Relaxed structures: P4/mmm FeNi(001) on Fm-3m TiC(100)

8 cells of FeNi(001) on 5 of TiC(100), with [1-10] along [01-3]; the film is strained by −3.2% and −3.2% in the plane and +3.5% along its normal. The learned potential PET-MAD placed the film on the substrate, for up to three pairs of terminations. DFT then relaxed up to 6 Å on each side of the interface, with the rest of the substrate held and the rest of the film rigid, and the same atoms of each slab alone.

The interface (30 C, 32 Fe, 32 Ni and 30 Ti atoms), relaxed in r2SCAN+rVV10:
124
Lattice="3.0589 6.1178 0 -6.1178 3.0589 0 0 0 40.32" pbc="T T F"
C -0.001 0 7.299
C -3.06 3.059 7.299
C -0.001 3.059 7.299
C -3.06 6.118 7.299
C -0.001 6.118 7.299
Ti -1.531 1.53 7.4
Ti -4.59 4.589 7.4
Ti -1.531 4.589 7.4
Ti 1.528 4.589 7.4
Ti -1.531 7.648 7.4
Ti -0.001 0.002 9.489
C -1.531 1.529 9.473
Ti -3.06 3.061 9.489
Ti -0.001 3.061 9.489
C -4.59 4.588 9.473
C -1.531 4.588 9.473
C 1.528 4.588 9.473
Ti -3.06 6.12 9.489
Ti -0.001 6.12 9.489
C -1.531 7.647 9.473
Ti -1.531 1.532 11.633
C -3.059 3.058 11.626
C 0 3.058 11.626
Ti -4.589 4.591 11.633
Ti -1.531 4.591 11.633
Ti 1.528 4.591 11.633
C -3.059 6.117 11.626
C 0 6.117 11.626
C 3.059 6.117 11.626
Ti -1.53 7.65 11.633
Ti -0.006 0.005 13.764
C -1.53 1.53 13.809
Ti -3.055 3.065 13.764
Ti -0.001 3.06 13.775
C -4.588 4.59 13.809
C -1.531 4.588 13.809
C 1.528 4.59 13.809
Ti -3.064 6.113 13.764
Ti 0.005 6.114 13.764
C -1.53 7.648 13.807
Ti -1.536 1.531 15.908
Ti -4.59 4.583 15.908
Ti -1.53 4.595 15.908
Ti 1.534 4.589 15.908
Ti -1.53 7.648 15.853
C -3.066 3.051 15.962
C -0.001 3.06 15.972
C -3.054 6.127 15.962
C -0.009 6.124 15.962
C -3.051 9.171 15.962
Ti -0.003 0.03 18.013
Ti -3.031 3.061 18.014
Ti -0.001 3.059 18.025
Ti -3.089 6.116 18.013
Ti 0.001 6.09 18.013
C -1.527 1.523 18.312
C -4.582 4.592 18.312
C -1.538 4.585 18.312
C 1.525 4.596 18.312
C -1.53 7.648 18.648
Fe -0.596 1.421 20.227
Fe -4.201 3.177 20.195
Fe -1.639 3.654 20.227
Fe 0.594 4.697 20.227
Fe -4.48 5.522 20.226
Fe -1.919 5.999 20.194
Fe 0.118 7.258 20.195
Fe -3.179 8.035 20.195
Ni -0.001 3.058 22.024
Ni -3.06 4.588 21.999
Ni 1.529 6.117 21.999
Ni -2.299 2.309 22.115
Ni -5.37 3.819 22.116
Ni -0.75 5.357 22.115
Ni -3.82 6.866 22.115
Ni -1.53 7.646 22.078
Fe -0.783 1.541 23.896
Fe -3.811 3.057 23.899
Fe -1.518 3.841 23.896
Fe 0.781 4.575 23.896
Fe -4.602 5.335 23.896
Fe -2.309 6.118 23.899
Fe -0.002 6.868 23.899
Fe -3.059 8.425 23.899
Ni -2.295 2.293 25.716
Ni -0.001 3.058 25.716
Ni -5.354 3.823 25.716
Ni -3.06 4.588 25.716
Ni -0.766 5.352 25.716
Ni 1.528 6.117 25.716
Ni -3.825 6.882 25.716
Ni -1.531 7.646 25.716
Fe -0.766 1.529 27.546
Fe -3.825 3.058 27.546
Fe -1.531 3.823 27.546
Fe 0.764 4.588 27.546
Fe -4.589 5.352 27.546
Fe -2.295 6.117 27.546
Fe -0.001 6.882 27.546
Fe -3.06 8.411 27.546
Ni -2.295 2.293 29.376
Ni -0.001 3.058 29.376
Ni -5.354 3.823 29.376
Ni -3.06 4.588 29.376
Ni -0.766 5.352 29.376
Ni 1.528 6.117 29.376
Ni -3.825 6.882 29.376
Ni -1.531 7.646 29.376
Fe -0.766 1.529 31.205
Fe -3.825 3.058 31.205
Fe -1.531 3.823 31.205
Fe 0.764 4.588 31.205
Fe -4.589 5.352 31.205
Fe -2.295 6.117 31.205
Fe -0.001 6.882 31.205
Fe -3.06 8.411 31.205
Ni -2.295 2.293 33.035
Ni -0.001 3.058 33.035
Ni -5.354 3.823 33.035
Ni -3.06 4.588 33.035
Ni -0.766 5.352 33.035
Ni 1.528 6.117 33.035
Ni -3.825 6.882 33.035
Ni -1.531 7.646 33.035

The strained slab of P4/mmm FeNi(001) alone (32 Fe and 32 Ni atoms), relaxed in r2SCAN+rVV10:
64
Lattice="3.0589 6.1178 0 -6.1178 3.0589 0 0 0 25.92" pbc="T T F"
Fe -0.766 1.53 6.577
Fe -3.825 3.059 6.577
Fe -1.531 3.824 6.577
Fe 0.764 4.588 6.577
Fe -4.59 5.353 6.577
Fe -2.295 6.118 6.577
Fe -0.001 6.883 6.577
Fe -3.06 8.412 6.577
Ni -2.295 2.294 8.385
Ni -0.001 3.059 8.385
Ni -5.354 3.824 8.385
Ni -3.06 4.588 8.385
Ni -0.766 5.353 8.385
Ni 1.528 6.118 8.385
Ni -3.825 6.883 8.385
Ni -1.531 7.647 8.385
Fe -0.766 1.53 10.214
Fe -3.825 3.059 10.214
Fe -1.531 3.824 10.214
Fe 0.764 4.588 10.214
Fe -4.59 5.353 10.214
Fe -2.295 6.118 10.214
Fe -0.001 6.883 10.214
Fe -3.06 8.412 10.214
Ni -2.295 2.294 12.045
Ni -0.001 3.059 12.045
Ni -5.354 3.824 12.045
Ni -3.06 4.588 12.045
Ni -0.766 5.353 12.045
Ni 1.528 6.118 12.045
Ni -3.825 6.883 12.045
Ni -1.531 7.647 12.045
Fe -0.766 1.53 13.875
Fe -3.825 3.059 13.875
Fe -1.531 3.824 13.875
Fe 0.764 4.588 13.875
Fe -4.59 5.353 13.875
Fe -2.295 6.118 13.875
Fe -0.001 6.883 13.875
Fe -3.06 8.412 13.875
Ni -2.295 2.294 15.705
Ni -0.001 3.059 15.705
Ni -5.354 3.824 15.705
Ni -3.06 4.588 15.705
Ni -0.766 5.353 15.705
Ni 1.528 6.118 15.705
Ni -3.825 6.883 15.705
Ni -1.531 7.647 15.705
Fe -0.766 1.53 17.535
Fe -3.825 3.059 17.535
Fe -1.531 3.824 17.535
Fe 0.764 4.588 17.535
Fe -4.59 5.353 17.535
Fe -2.295 6.118 17.535
Fe -0.001 6.883 17.535
Fe -3.06 8.412 17.535
Ni -2.295 2.294 19.364
Ni -0.001 3.059 19.364
Ni -5.354 3.824 19.364
Ni -3.06 4.588 19.364
Ni -0.766 5.353 19.364
Ni 1.528 6.118 19.364
Ni -3.825 6.883 19.364
Ni -1.531 7.647 19.364

The interface (30 C, 32 Fe, 32 Ni and 30 Ti atoms), relaxed in r2SCAN+rVV10:
124
Lattice="3.0589 6.1178 0 -6.1178 3.0589 0 0 0 40.32" pbc="T T F"
C -0.001 0 7.345
C -3.06 3.059 7.345
C -0.001 3.059 7.345
C -3.06 6.118 7.345
C -0.001 6.118 7.345
Ti -1.531 1.53 7.446
Ti -4.59 4.589 7.446
Ti -1.531 4.589 7.446
Ti 1.528 4.589 7.446
Ti -1.531 7.648 7.446
Ti -0.001 0.002 9.535
C -1.531 1.529 9.519
Ti -3.06 3.061 9.535
Ti -0.001 3.061 9.535
C -4.59 4.588 9.519
C -1.531 4.588 9.519
C 1.528 4.588 9.519
Ti -3.06 6.12 9.535
Ti -0.001 6.12 9.535
C -1.531 7.647 9.519
Ti -1.531 1.532 11.68
C -3.059 3.058 11.672
C 0 3.058 11.672
Ti -4.589 4.591 11.68
Ti -1.531 4.591 11.68
Ti 1.528 4.591 11.68
C -3.059 6.117 11.672
C 0 6.117 11.672
C 3.059 6.117 11.672
Ti -1.53 7.65 11.68
Ti -0.001 0 13.837
C -1.534 1.526 13.848
Ti -3.07 3.047 13.814
Ti 0.011 3.049 13.814
C -4.593 4.592 13.847
C 1.532 4.585 13.847
Ti -3.071 6.128 13.814
Ti 0.009 6.129 13.814
C -1.527 7.651 13.847
C -1.53 4.588 13.851
Ti -1.53 4.587 15.864
Ti -1.532 1.538 15.978
C -3.049 3.077 16.011
C -0.02 3.068 16.012
Ti -4.58 4.59 15.977
Ti 1.519 4.586 15.979
C -3.041 6.106 16.011
C -0.011 6.098 16.012
C 3.057 6.117 15.991
Ti -1.528 7.637 15.978
Ti 3.058 6.115 18.049
Ti -0.007 2.998 18.084
Ti -3.121 3.067 18.081
Ti 0.057 6.11 18.085
Ti -3.05 6.176 18.081
C -1.552 1.495 18.219
C -4.62 4.606 18.213
C 1.563 4.565 18.209
C -1.511 7.678 18.203
C -1.528 4.58 18.965
Ni -1.56 0.793 20.108
Ni 2.235 4.539 20.101
Ni -5.304 4.596 20.103
Ni -1.503 8.331 20.097
Ni -2.163 3.041 20.262
Ni -0.013 3.928 20.279
Ni -3.052 5.198 20.259
Ni -0.894 6.079 20.275
Fe -0.727 2.247 22.028
Fe -3.847 3.76 22.022
Fe 0.783 5.369 22.03
Fe -4.589 6.094 22.008
Fe -2.336 6.878 22.024
Fe -0.002 7.624 22.008
Fe -3.061 9.151 21.953
Fe -1.536 4.561 22.123
Ni -2.299 3.022 23.841
Ni 0.009 3.797 23.841
Ni -5.355 4.556 23.833
Ni -3.074 5.33 23.841
Ni -0.766 6.105 23.841
Ni 1.534 6.858 23.834
Ni -3.826 7.629 23.834
Ni -1.539 8.387 23.833
Fe -0.767 2.269 25.657
Fe -3.826 3.799 25.657
Fe -1.532 4.563 25.657
Fe 0.762 5.328 25.657
Fe -4.591 6.093 25.657
Fe -2.297 6.857 25.657
Fe -0.003 7.622 25.657
Fe -3.062 9.152 25.657
Ni -2.297 3.034 27.487
Ni -0.003 3.799 27.487
Ni -5.356 4.563 27.487
Ni -3.062 5.328 27.487
Ni -0.767 6.093 27.487
Ni 1.527 6.858 27.487
Ni -3.826 7.622 27.487
Ni -1.532 8.387 27.487
Fe -0.767 2.269 29.317
Fe -3.826 3.799 29.317
Fe -1.532 4.563 29.317
Fe 0.762 5.328 29.317
Fe -4.591 6.093 29.317
Fe -2.297 6.857 29.317
Fe -0.003 7.622 29.317
Fe -3.062 9.152 29.317
Ni -2.297 3.034 31.147
Ni -0.003 3.799 31.147
Ni -5.356 4.563 31.147
Ni -3.062 5.328 31.147
Ni -0.767 6.093 31.147
Ni 1.527 6.858 31.147
Ni -3.826 7.622 31.147
Ni -1.532 8.387 31.147
Fe -0.767 2.269 32.977
Fe -3.826 3.799 32.977
Fe -1.532 4.563 32.977
Fe 0.762 5.328 32.977
Fe -4.591 6.093 32.977
Fe -2.297 6.857 32.977
Fe -0.003 7.622 32.977
Fe -3.062 9.152 32.977

The strained slab of P4/mmm FeNi(001) alone (32 Fe and 32 Ni atoms), relaxed in r2SCAN+rVV10:
64
Lattice="3.0589 6.1178 0 -6.1178 3.0589 0 0 0 25.92" pbc="T T F"
Ni -2.296 3.034 6.607
Ni -0.002 3.799 6.607
Ni -5.355 4.564 6.607
Ni -3.061 5.329 6.607
Ni -0.767 6.093 6.607
Ni 1.527 6.858 6.607
Ni -3.826 7.623 6.607
Ni -1.532 8.387 6.607
Fe -0.767 2.27 8.396
Fe -3.826 3.799 8.396
Fe -1.532 4.564 8.396
Fe 0.763 5.329 8.396
Fe -4.59 6.093 8.396
Fe -2.296 6.858 8.396
Fe -0.002 7.623 8.396
Fe -3.061 9.152 8.396
Ni -2.296 3.034 10.219
Ni -0.002 3.799 10.219
Ni -5.355 4.564 10.219
Ni -3.061 5.329 10.219
Ni -0.767 6.093 10.219
Ni 1.527 6.858 10.219
Ni -3.826 7.623 10.219
Ni -1.532 8.387 10.219
Fe -0.767 2.27 12.045
Fe -3.826 3.799 12.045
Fe -1.532 4.564 12.045
Fe 0.763 5.329 12.045
Fe -4.59 6.093 12.045
Fe -2.296 6.858 12.045
Fe -0.002 7.623 12.045
Fe -3.061 9.152 12.045
Ni -2.296 3.034 13.875
Ni -0.002 3.799 13.875
Ni -5.355 4.564 13.875
Ni -3.061 5.329 13.875
Ni -0.767 6.093 13.875
Ni 1.527 6.858 13.875
Ni -3.826 7.623 13.875
Ni -1.532 8.387 13.875
Fe -0.767 2.27 15.705
Fe -3.826 3.799 15.705
Fe -1.532 4.564 15.705
Fe 0.763 5.329 15.705
Fe -4.59 6.093 15.705
Fe -2.296 6.858 15.705
Fe -0.002 7.623 15.705
Fe -3.061 9.152 15.705
Ni -2.296 3.034 17.535
Ni -0.002 3.799 17.535
Ni -5.355 4.564 17.535
Ni -3.061 5.329 17.535
Ni -0.767 6.093 17.535
Ni 1.527 6.858 17.535
Ni -3.826 7.623 17.535
Ni -1.532 8.387 17.535
Fe -0.767 2.27 19.364
Fe -3.826 3.799 19.364
Fe -1.532 4.564 19.364
Fe 0.763 5.329 19.364
Fe -4.59 6.093 19.364
Fe -2.296 6.858 19.364
Fe -0.002 7.623 19.364
Fe -3.061 9.152 19.364
